Relaxed crystal structures

Ba2SrY4O9 (R3), relaxed in r2SCAN:
{"group": "R3", "cell": {"a": 6.043, "c": 25.281}, "sites": [["Ba", "3a", 0, 0, 0.002], ["Sr", "3a", 0, 0, 0.42], ["Ba", "3a", 0, 0, 0.5875], ["Y", "3a", 0, 0, 0.1628], ["Y", "3a", 0, 0, 0.2895], ["Y", "3a", 0, 0, 0.7271], ["Y", "3a", 0, 0, 0.8505], ["O", "9b", 0.5608, -0.0021, 0.0095], ["O", "9b", 0.0199, 0.3986, 0.4544], ["O", "9b", 0.5773, 0.0164, 0.563]]}

Ba2SrY4O9 (R32), relaxed in r2SCAN:
{"group": "R32", "cell": {"a": 6.072, "c": 50.124}, "sites": [["Ba", "3a", 0, 0, 0], ["Ba", "3b", 0, 0, 0.5], ["Ba", "6c", 0, 0, 0.7893], ["Sr", "6c", 0, 0, 0.7061], ["Y", "6c", 0, 0, 0.0776], ["Y", "6c", 0, 0, 0.1412], ["Y", "6c", 0, 0, 0.3596], ["Y", "6c", 0, 0, 0.4219], ["O", "9d", 0.4307, 0, 0], ["O", "9e", 0.5697, 0, 0.5], ["O", "18f", 0.6483, 0.9341, 0.0558], ["O", "18f", 0.0822, 0.3154, 0.1104]]}

Ba2SrY4O9 (R3c), relaxed in r2SCAN:
{"group": "R3c", "cell": {"a": 6.069, "c": 50.138}, "sites": [["Ba", "6a", 0, 0, 0.25], ["Sr", "6a", 0, 0, 0.0408], ["Ba", "6a", 0, 0, 0.9578], ["Y", "6a", 0, 0, 0.1061], ["Y", "6a", 0, 0, 0.8878], ["Y", "6a", 0, 0, 0.1696], ["Y", "6a", 0, 0, 0.8254], ["O", "18b", 0.4294, -0.0012, 0.2465], ["O", "18b", 0.0202, 0.3985, 0.0237], ["O", "18b", 0.9842, 0.5664, 0.9692]]}

Ba2SrY4O9 (R3), relaxed in BEEF-vdW:
{"group": "R3", "cell": {"a": 6.102, "c": 25.515}, "sites": [["Ba", "3a", 0, 0, 0.002], ["Sr", "3a", 0, 0, 0.4191], ["Ba", "3a", 0, 0, 0.5861], ["Y", "3a", 0, 0, 0.1613], ["Y", "3a", 0, 0, 0.2883], ["Y", "3a", 0, 0, 0.7256], ["Y", "3a", 0, 0, 0.8497], ["O", "9b", 0.5613, -0.0023, 0.0083], ["O", "9b", 0.0194, 0.3992, 0.453], ["O", "9b", 0.579, 0.0166, 0.5615]]}

Ba2SrY4O9 (R3c), relaxed in BEEF-vdW:
{"group": "R3c", "cell": {"a": 6.127, "c": 50.61}, "sites": [["Ba", "6a", 0, 0, 0.25], ["Sr", "6a", 0, 0, 0.0407], ["Ba", "6a", 0, 0, 0.9579], ["Y", "6a", 0, 0, 0.1061], ["Y", "6a", 0, 0, 0.8879], ["Y", "6a", 0, 0, 0.1697], ["Y", "6a", 0, 0, 0.8253], ["O", "18b", 0.4282, -0.0012, 0.2465], ["O", "18b", 0.0199, 0.3987, 0.0237], ["O", "18b", 0.9843, 0.5681, 0.9693]]}
